Relaxed point defects in GaAlAs2 (R3m)

Each is one defect in a periodic cell, named by the atoms that it adds and removes. Nearby atoms may have rearranged, and its site needn't be the most stable one. Unless it was free, the lattice is the bulk crystal's, which may come from another functional.

One interstitial As atom (Al12As25Ga12, charge -2, atomic moments summing to 0.6 μB), loosely relaxed in r2SCAN:
49
Lattice="-8.0238 2.3163 -6.5506 -2.006 -8.107 -6.5506 -10.0298 1.1581 6.5506" pbc="T T T"
As -10.005 -5.774 -10.649
Al -10.039 -3.477 -9.775
As -3.964 -6.738 -7.267
As -14.07 -3.496 -7.301
As -10.009 -3.424 -7.319
As -7.768 -0.08 -7.257
As -6.011 -3.474 -7.246
Ga -20.023 -4.625 -6.56
Ga -16.049 -4.673 -6.494
Ga -12.015 -4.602 -6.534
Ga -8.021 -4.615 -6.479
Ga -9.974 -1.06 -6.549
Ga -3.964 -4.509 -6.36
Ga -14.189 -1.226 -6.359
Ga -5.852 -1.191 -6.34
As -12.087 -4.725 -4.09
As -10.037 -1.184 -4.063
As -12.07 2.334 -4.054
As -16.044 -4.675 -4.028
As -8.035 -4.63 -4.027
As -18.086 -1.139 -4.034
As -4.019 -4.57 -3.925
As -14.123 -1.203 -3.938
As -5.961 -1.195 -3.911
Al -10.006 1.178 -3.362
Al -14.072 -6.024 -3.291
Al -10.042 -5.792 -3.253
Al -12.064 -2.405 -3.313
Al -14.135 1.18 -3.309
Al -6.023 -5.78 -3.205
Al -8.025 -2.312 -3.207
Al -6.028 1.158 -3.223
Al -16.111 -2.355 -3.149
Al -3.905 -2.26 -3.122
As -2.02 -1.217 -2.037
As -9.874 1.257 -0.959
As -12.035 -2.33 -0.888
As -14.044 1.168 -0.886
As -9.99 -5.77 -0.803
As -8.073 -2.317 -0.752
As -5.98 1.172 -0.767
As -4.207 -2.415 -0.595
Ga -11.901 0.076 -0.489
Ga -7.997 0.017 0.015
Ga -3.937 0.008 0.018
Ga -10.071 -3.459 0.053
As -12.131 -0.05 1.841
As -8.124 0.01 2.458
Al -10.222 -1.08 3.253

One interstitial As atom (Al12As25Ga12, charge -4, atomic moments summing to 0.4 μB), loosely relaxed in r2SCAN:
49
Lattice="-8.0238 2.3163 -6.5506 -2.006 -8.107 -6.5506 -10.0298 1.1581 6.5506" pbc="T T T"
As -9.99 -5.769 -10.643
Al -10.042 -3.467 -9.771
As -14.099 -3.576 -7.319
As -10.005 -3.366 -7.313
As -3.88 -6.638 -7.242
As -6.04 -3.491 -7.249
As -7.666 -0.049 -7.242
Ga -10.003 -0.922 -6.627
Ga -16.07 -4.742 -6.508
Ga -11.982 -4.567 -6.529
Ga -8.052 -4.646 -6.507
Ga -14.351 -1.326 -6.386
As -12.083 -4.72 -4.082
As -10.04 -1.158 -4.106
As -12.045 2.311 -4.104
As -16.015 -4.707 -4.025
As -8.028 -4.631 -4.042
As -14.17 -1.231 -3.957
As -18.105 -1.093 -4.024
As -4.022 -4.547 -3.927
As -5.944 -1.21 -3.922
Al -12.068 -2.384 -3.366
Al -14.121 1.166 -3.362
Al -9.993 1.183 -3.351
Al -10.034 -5.79 -3.26
Al -14.032 -6.084 -3.218
Al -6.014 -5.808 -3.232
Al -16.145 -2.372 -3.152
Al -8.038 -2.298 -3.231
Al -6.015 1.146 -3.221
Al -3.908 -2.26 -3.033
As -2.112 -1.234 -1.809
As -12.054 -2.278 -0.933
As -14.015 1.127 -0.93
As -9.832 1.283 -0.949
As -9.967 -5.752 -0.806
As -8.149 -2.304 -0.768
As -5.92 1.13 -0.763
As -4.41 -2.546 -0.545
Ga -11.853 0.107 -0.445
Ga -3.812 -0.099 -0.074
Ga -11.97 -6.918 -0.015
Ga -10.142 -3.436 0.045
Ga -7.953 0.029 0.023
Ga -13.971 -3.277 0.179
Ga -15.826 -0.048 0.186
As -12.081 -0.028 1.868
As -8.125 0.005 2.471
Al -10.275 -1.007 3.335

One interstitial Ga atom (Al12As24Ga13, charge +3), relaxed in r2SCAN:
49
Lattice="-8.0238 2.3163 -6.5506 -2.006 -8.107 -6.5506 -10.0298 1.1581 6.5506" pbc="T T T"
As -10.042 -5.798 -10.6
Al -10.018 -3.482 -9.821
As -14.027 -3.483 -7.367
As -10.038 -3.524 -7.373
As -6.047 -3.488 -7.376
As -4.03 -6.888 -7.341
As -7.983 -0.048 -7.344
Ga -19.961 -4.58 -6.464
Ga -16.038 -4.605 -6.526
Ga -12.044 -4.63 -6.516
Ga -8.04 -4.64 -6.504
Ga -10.019 -1.289 -6.457
Ga -14.19 -1.241 -6.458
As -4.014 -4.668 -4.058
As -16.076 -4.613 -4.086
As -12.019 -4.628 -4.077
As -8.03 -4.636 -4.074
As -18.053 -1.191 -4.087
As -6.05 -1.142 -4.06
As -14.036 -1.153 -4.048
As -10.032 -1.16 -4.038
As -12.038 2.316 -4.038
Al -10.027 -5.789 -3.28
Al -6.043 -5.786 -3.268
Al -14.052 -5.691 -3.32
Al -4.089 -2.36 -3.302
Al -16.04 -2.309 -3.28
Al -12.036 -2.324 -3.275
Al -8.033 -2.339 -3.27
Al -14.049 1.165 -3.275
Al -10.035 1.155 -3.267
Al -6.017 1.173 -3.271
Ga -1.992 -1.143 -1.559
As -9.999 -5.772 -0.834
As -12.01 -2.324 -0.809
As -8.028 -2.3 -0.817
As -4.028 -2.328 -0.792
As -14.033 1.19 -0.809
As -9.998 1.176 -0.804
As -6.063 1.179 -0.824
Ga -12.008 0.017 -0.151
Ga -10.007 -3.478 0.024
Ga -8.022 -0.008 0.03
Ga -14.036 -3.305 0.081
Ga -15.898 -0.072 0.078
Ga -4.121 0.073 0.094
As -12.043 -0.003 2.484
As -8.012 0.013 2.47
Al -9.95 -1.215 3.229

One interstitial Ga atom (Al12As24Ga13, charge +1), relaxed in r2SCAN:
49
Lattice="-8.0238 2.3163 -6.5506 -2.006 -8.107 -6.5506 -10.0298 1.1581 6.5506" pbc="T T T"
As -10.041 -5.828 -10.671
Al -10.034 -3.551 -9.874
As -4.015 -6.922 -7.383
As -14.051 -3.46 -7.368
As -6.021 -3.458 -7.383
As -8.003 0.033 -7.378
As -10.036 -3.483 -7.332
Ga -16.052 -4.612 -6.554
Ga -4.03 -4.617 -6.552
Ga -12.065 -4.616 -6.52
Ga -8.001 -4.616 -6.535
Ga -14.064 -1.162 -6.518
Ga -10.044 -1.144 -6.318
As -16.056 -4.616 -4.103
As -12.039 -4.613 -4.078
As -8.023 -4.599 -4.085
As -4.056 -4.633 -4.108
As -18.022 -1.146 -4.135
As -14.044 -1.139 -4.075
As -6.078 -1.11 -4.125
As -12.024 2.334 -4.089
As -10.051 -1.149 -3.925
Al -14.048 -5.755 -3.285
Al -6.042 -5.783 -3.269
Al -10.022 -5.74 -3.281
Al -16.037 -2.307 -3.286
Al -4.108 -2.244 -3.327
Al -14.008 1.172 -3.28
Al -6.005 1.191 -3.289
Al -12.08 -2.321 -3.236
Al -8.009 -2.313 -3.247
Al -10.04 1.202 -3.246
Ga -1.974 -3.426 -2.385
As -10.029 -5.774 -0.834
As -12.052 -2.31 -0.798
As -8.002 -2.287 -0.808
As -4.045 -2.286 -0.783
As -14.039 1.184 -0.833
As -10.014 1.197 -0.806
As -6.003 1.188 -0.845
Ga -12.039 -6.902 -0.023
Ga -10.019 -3.454 -0.041
Ga -16.024 0.008 -0.028
Ga -12.03 0.022 -0.041
Ga -7.996 0.039 -0.029
Ga -4.002 0.046 0.012
As -12.028 0.051 2.416
As -7.929 0.074 2.42
Al -9.9 -1.064 3.18

One interstitial Al atom (Al13As24Ga12, charge +3), relaxed in r2SCAN:
49
Lattice="-8.0238 2.3163 -6.5506 -2.006 -8.107 -6.5506 -10.0298 1.1581 6.5506" pbc="T T T"
As -10.035 -5.816 -10.63
Al -10.014 -3.5 -9.851
As -4.013 -6.945 -7.381
As -14.023 -3.518 -7.397
As -10.03 -3.541 -7.403
As -6.047 -3.521 -7.413
As -7.998 -0.041 -7.38
Ga -16.032 -4.637 -6.557
Ga -12.034 -4.656 -6.549
Ga -8.035 -4.667 -6.535
Ga -19.957 -4.596 -6.493
Ga -14.183 -1.266 -6.505
Ga -10.023 -1.304 -6.487
As -8.026 -4.659 -4.104
As -4.014 -4.696 -4.098
As -16.067 -4.638 -4.117
As -12.012 -4.65 -4.11
As -18.05 -1.207 -4.116
As -14.032 -1.175 -4.09
As -10.029 -1.182 -4.07
As -6.052 -1.163 -4.101
As -12.034 2.291 -4.073
Al -14.042 -5.716 -3.355
Al -10.023 -5.811 -3.305
Al -6.041 -5.813 -3.298
Al -8.031 -2.361 -3.3
Al -4.095 -2.388 -3.349
Al -16.035 -2.331 -3.315
Al -12.035 -2.345 -3.309
Al -14.046 1.139 -3.308
Al -10.03 1.133 -3.295
Al -6.012 1.15 -3.304
Al -2.012 -1.191 -1.606
As -9.994 -5.796 -0.857
As -6.054 1.152 -0.856
As -12.012 -2.361 -0.845
As -4.03 -2.354 -0.831
As -8.029 -2.318 -0.848
As -10.006 1.145 -0.832
As -14.046 1.161 -0.843
Ga -12.024 -0.02 -0.174
Ga -10.003 -3.499 -0.007
Ga -14.043 -3.354 0.035
Ga -15.92 -0.105 0.031
Ga -8.02 -0.026 -0.001
Ga -4.115 0.037 0.062
As -8.007 -0.007 2.439
As -12.041 -0.024 2.457
Al -9.946 -1.23 3.193

Al in place of one As atom (Al13As23Ga12, charge -1, atomic moments summing to 0.4 μB), relaxed in r2SCAN:
48
Lattice="-8.0238 2.3163 -6.5506 -2.006 -8.107 -6.5506 -10.0298 1.1581 6.5506" pbc="T T T"
As -10.047 -5.802 -10.655
Al -10.01 -3.487 -9.848
As -4.064 -6.972 -7.353
As -13.993 -3.48 -7.365
As -10.014 -3.508 -7.377
As -5.983 -3.456 -7.367
As -8.069 -0.036 -7.352
Ga -16.052 -4.585 -6.598
Ga -12.016 -4.646 -6.559
Ga -7.983 -4.614 -6.56
Ga -10.045 -1.199 -6.55
As -16.037 -4.633 -4.097
As -12.056 -4.631 -4.09
As -8.007 -4.626 -4.09
As -4.003 -4.636 -4.089
As -18.047 -1.15 -4.095
As -14.041 -1.16 -4.088
As -10.036 -1.168 -4.087
As -6.015 -1.152 -4.093
As -12.046 2.313 -4.088
Al -10.035 -5.8 -3.375
Al -14.063 -5.795 -3.256
Al -6.002 -5.794 -3.266
Al -16.053 -2.32 -3.281
Al -12.039 -2.317 -3.251
Al -8.017 -2.304 -3.266
Al -4.01 -2.316 -3.277
Al -14.042 1.152 -3.253
Al -10.032 1.156 -3.277
Al -6.018 1.178 -3.301
Al -10.05 -5.802 -0.769
As -12.016 -2.314 -0.799
As -8.001 -2.278 -0.814
As -4.009 -2.317 -0.816
As -10.051 1.144 -0.812
As -14.024 1.173 -0.801
As -6.036 1.183 -0.83
Ga -14.015 -3.489 -0.003
Ga -9.991 -3.504 -0.044
Ga -6.01 -3.475 -0.004
Ga -16.042 0.029 -0.008
Ga -12.071 -0.023 -0.001
Ga -8.024 0.018 -0.014
Ga -4.052 0.005 -0.001
As -12.037 -0.001 2.466
As -8.032 -0.025 2.456
Al -10.045 -1.175 3.296
Ga -10.047 1.146 6.489

As in place of one Al atom (Al23As49Ga24, charge +2), relaxed in r2SCAN:
96
Lattice="12.0357 6.9488 0 12.0357 -6.9488 0 -4.0119 4.6326 -13.1013" pbc="T T T"
Ga 10.052 1.152 -13.082
Ga 14.043 1.175 -13.082
Ga -3.994 4.626 -13.085
Ga -0.009 4.64 -13.08
Ga 8.045 4.648 -13.079
Ga 12.027 4.626 -13.084
Ga 16.05 4.618 -13.08
Ga 6.026 8.121 -13.084
Ga 10.018 8.103 -13.082
Ga 13.99 8.071 -13.097
As 4.015 4.622 -10.654
As 8.022 -2.314 -10.636
As 2.025 1.165 -10.645
As 6.007 1.173 -10.65
As 10.034 1.169 -10.634
As 14.035 1.154 -10.632
As 0.006 4.638 -10.634
As 8.032 4.644 -10.631
As 12.045 4.635 -10.637
As 16.046 4.633 -10.633
As 6.022 8.101 -10.636
As 10.037 8.11 -10.634
Al 8.028 0.007 -9.863
Al -2 3.478 -9.855
Al 18.054 3.469 -9.852
Al 4.023 -0.008 -9.831
Al 12.03 0.001 -9.822
Al 2.009 3.478 -9.84
Al 6.03 3.487 -9.841
Al 10.04 3.485 -9.834
Al 14.043 3.47 -9.834
Al 4.012 6.949 -9.846
Al 12.044 6.949 -9.844
Al 8.033 6.961 -9.824
As 10.051 -3.482 -7.392
As 4.021 0.001 -7.36
As 8.02 0.026 -7.395
As 12.031 0 -7.351
As 16.048 -0.007 -7.385
As 2.017 3.477 -7.382
As 6.016 3.483 -7.381
As 10.038 3.484 -7.377
As 14.039 3.476 -7.377
As 18.04 3.466 -7.389
As 12.049 6.95 -7.383
As 8.03 6.963 -7.353
Ga 6.049 -1.173 -6.613
Ga 10.006 -1.172 -6.617
Ga 14.049 -1.163 -6.557
Ga 0.027 2.309 -6.567
Ga 4.024 2.322 -6.556
Ga 8.032 2.342 -6.567
Ga 16.036 2.304 -6.566
Ga 20.069 2.352 -6.608
Ga 6.021 5.798 -6.558
Ga 10.047 5.799 -6.559
Ga 14.05 5.785 -6.557
Ga 12.036 2.322 -6.549
As 12.061 -4.641 -4.107
As 14.03 -1.158 -4.102
As 5.993 -1.139 -4.103
As 10.051 -1.147 -4.103
As 18.063 -1.139 -4.1
As 4.023 2.309 -4.1
As 8.027 2.34 -4.107
As 12.028 2.307 -4.094
As 16.032 2.306 -4.106
As 20.069 2.294 -4.099
As 10.029 5.81 -4.102
As 14.06 5.793 -4.1
As 8.026 -2.313 -3.274
Al 16.055 -2.313 -3.272
Al 2.027 1.152 -3.269
Al 14.032 1.151 -3.271
Al 12.042 4.635 -3.271
Al 8.029 4.652 -3.27
Al 12.077 -2.364 -3.245
Al 6.046 1.218 -3.247
Al 10.008 1.213 -3.245
Al 18.001 1.159 -3.246
Al 22.138 1.155 -3.243
Al 16.017 4.584 -3.245
As 8.029 -2.313 -0.789
As 12.057 -2.302 -0.807
As 16.048 -2.313 -0.819
As 18.054 1.143 -0.808
As 22.068 1.145 -0.806
As 2.005 1.162 -0.819
As 6.001 1.17 -0.81
As 10.045 1.168 -0.809
As 14.049 1.165 -0.821
As 8.025 4.63 -0.817
As 12.036 4.637 -0.818
As 16.036 4.639 -0.805
Ga 10.1 -3.506 -0.001
Ga 8.025 0.074 -0.002

As in place of one Ga atom (Al24As49Ga23, charge +2), relaxed in r2SCAN:
96
Lattice="12.0357 6.9488 0 12.0357 -6.9488 0 -4.0119 4.6326 -13.1013" pbc="T T T"
Ga 2.028 1.156 -13.078
Ga 6.044 1.223 -13.064
Ga 10.015 1.221 -13.06
Ga 14.04 1.152 -13.078
Ga 0.051 4.586 -13.058
Ga 4.02 4.634 -13.079
Ga 8.034 4.649 -13.079
Ga 12.047 4.634 -13.079
Ga 16.016 4.585 -13.059
Ga 5.965 8.101 -13.059
Ga 10.107 8.1 -13.058
As 8.03 -2.312 -10.639
As 2.007 1.164 -10.632
As 6.008 1.169 -10.628
As 10.045 1.167 -10.626
As 14.052 1.164 -10.634
As 0.017 4.647 -10.622
As 4.014 4.635 -10.633
As 8.027 4.631 -10.631
As 12.039 4.636 -10.633
As 16.04 4.64 -10.621
As 6.021 8.094 -10.624
As 10.033 8.095 -10.623
Al 4.006 0.01 -9.816
Al 12.055 0.016 -9.81
Al 8.028 0.065 -9.832
Al -1.947 3.447 -9.833
Al 18.01 3.444 -9.832
Al 2.025 3.473 -9.815
Al 6.018 3.489 -9.816
Al 10.037 3.489 -9.818
Al 14.033 3.472 -9.818
Al 4.007 6.941 -9.817
Al 8.028 6.937 -9.813
Al 12.053 6.943 -9.82
As 10.014 -3.457 -7.38
As 4.018 0.004 -7.365
As 8.026 -0.018 -7.381
As 12.044 0.013 -7.358
As 16.058 0.003 -7.368
As 2.012 3.487 -7.364
As 6.011 3.47 -7.363
As 10.035 3.472 -7.367
As 14.049 3.481 -7.366
As 18.081 3.482 -7.378
As 8.022 6.946 -7.361
As 12.034 6.95 -7.369
Ga 0.005 2.323 -6.582
Ga 8.027 2.314 -6.564
Ga 16.061 2.32 -6.561
Ga 10.035 5.787 -6.559
Ga 14.05 5.796 -6.564
Ga 6.02 -1.158 -6.546
Ga 10.046 -1.145 -6.545
Ga 14.055 -1.147 -6.543
Ga 4.009 2.315 -6.535
Ga 12.047 2.332 -6.535
Ga 20.075 2.304 -6.538
Ga 6.019 5.784 -6.542
As 12.035 -4.609 -4.114
As 6.028 -1.154 -4.091
As 18.052 -1.156 -4.087
As 10.033 -1.148 -4.09
As 14.052 -1.148 -4.088
As 4.006 2.314 -4.065
As 8.026 2.309 -4.104
As 12.042 2.332 -4.065
As 16.061 2.318 -4.101
As 20.072 2.314 -4.069
As 10.019 5.785 -4.097
As 14.061 5.788 -4.102
Al 8.035 -2.311 -3.291
Al 12.045 -2.295 -3.298
Al 16.049 -2.312 -3.283
Al 1.982 1.148 -3.34
Al 22.097 1.147 -3.338
Al 6.023 1.156 -3.289
Al 10.032 1.167 -3.286
Al 14.057 1.168 -3.291
Al 18.06 1.155 -3.286
Al 8.014 4.621 -3.299
Al 16.069 4.627 -3.298
Al 12.044 4.667 -3.336
As 8.029 -2.32 -0.831
As 12.039 -2.293 -0.836
As 16.048 -2.323 -0.824
As 2.036 1.175 -0.823
As 6.012 1.162 -0.828
As 10.039 1.172 -0.825
As 14.042 1.173 -0.828
As 18.069 1.165 -0.825
As 22.032 1.184 -0.826
As 8.012 4.624 -0.836
As 12.046 4.6 -0.824
As 16.072 4.627 -0.834
As 0.004 0.002 -0.02

Ga in place of one As atom (Al24As47Ga25, charge -2), relaxed in r2SCAN:
96
Lattice="12.0357 6.9488 0 12.0357 -6.9488 0 -4.0119 4.6326 -13.1013" pbc="T T T"
As 14.052 1.166 -10.651
As 0.011 4.631 -10.65
As 16.048 4.648 -10.651
As 8.03 -2.314 -10.646
As 1.973 1.148 -10.631
As 6.038 1.144 -10.625
As 10.034 1.151 -10.643
As 8.014 4.62 -10.649
As 12.033 4.633 -10.64
As 4.012 4.66 -10.621
As 6.018 8.114 -10.646
As 10.027 8.105 -10.646
Al 8.022 6.936 -9.85
Al 4.003 0.029 -9.848
Al 8.022 0.003 -9.815
Al 12.051 0 -9.848
Al -1.996 3.475 -9.838
Al 2.026 3.464 -9.837
Al 5.998 3.461 -9.836
Al 10.027 3.471 -9.838
Al 14.05 3.481 -9.837
Al 18.053 3.483 -9.839
Al 4.018 6.948 -9.816
Al 12.036 6.95 -9.813
As 10.033 -3.475 -7.378
As 3.998 0.008 -7.391
As 8.037 -0.006 -7.361
As 12.053 0.006 -7.392
As 16.053 0.014 -7.357
As 2.003 3.479 -7.371
As 6.018 3.469 -7.371
As 10.027 3.466 -7.374
As 14.043 3.484 -7.372
As 18.054 3.482 -7.38
As 8.016 6.928 -7.395
As 12.016 6.944 -7.354
Ga 6.004 -1.142 -6.554
Ga 20.062 2.294 -6.565
Ga 10.057 -1.152 -6.544
Ga 14.051 -1.156 -6.538
Ga 0.002 2.317 -6.533
Ga 4.013 2.316 -6.54
Ga 8.024 2.31 -6.533
Ga 12.043 2.314 -6.545
Ga 16.056 2.327 -6.532
Ga 6.018 5.782 -6.539
Ga 10.022 5.781 -6.535
Ga 14.042 5.8 -6.539
As 12.026 -4.633 -4.077
As 6.018 -1.155 -4.124
As 10.037 -1.158 -4.114
As 14.04 -1.154 -4.082
As 18.055 -1.154 -4.083
As 4.015 2.314 -4.082
As 8.023 2.309 -4.077
As 12.036 2.315 -4.087
As 16.06 2.33 -4.078
As 20.057 2.313 -4.133
As 10.023 5.792 -4.082
As 14.045 5.791 -4.083
Al 8.025 -2.319 -3.265
Al 12.027 -2.31 -3.261
Al 16.049 -2.316 -3.272
Al 6.018 1.139 -3.254
Al 10.034 1.143 -3.261
Al 2.004 1.161 -3.271
Al 14.054 1.166 -3.272
Al 18.071 1.167 -3.256
Al 22.046 1.166 -3.257
Al 8.023 4.626 -3.268
Al 12.036 4.634 -3.275
Al 16.066 4.649 -3.254
Ga 8.017 -2.316 -0.874
As 12.04 -2.336 -0.81
As 16.043 -2.321 -0.818
As 2.011 1.158 -0.815
As 6.041 1.172 -0.802
As 10.022 1.179 -0.808
As 14.039 1.155 -0.816
As 18.027 1.16 -0.803
As 22.082 1.172 -0.805
As 8.029 4.636 -0.816
As 12.038 4.637 -0.822
As 16.043 4.616 -0.804
Ga 14.042 -3.467 -0.011
Ga 6.113 -3.427 -0.02
Ga 9.939 -3.41 -0.018
Ga 8.043 -0.108 -0.02
Ga 4.037 -0.008 -0.021
Ga 12.025 -0.013 -0.021
Ga 16.052 -0.011 -0.011
Ga 20.062 0.02 -0.022
Ga 6.018 3.474 -0.018
Ga 10.044 3.476 -0.014
Ga 14.045 3.481 -0.015
Ga 12.032 6.948 -0.015
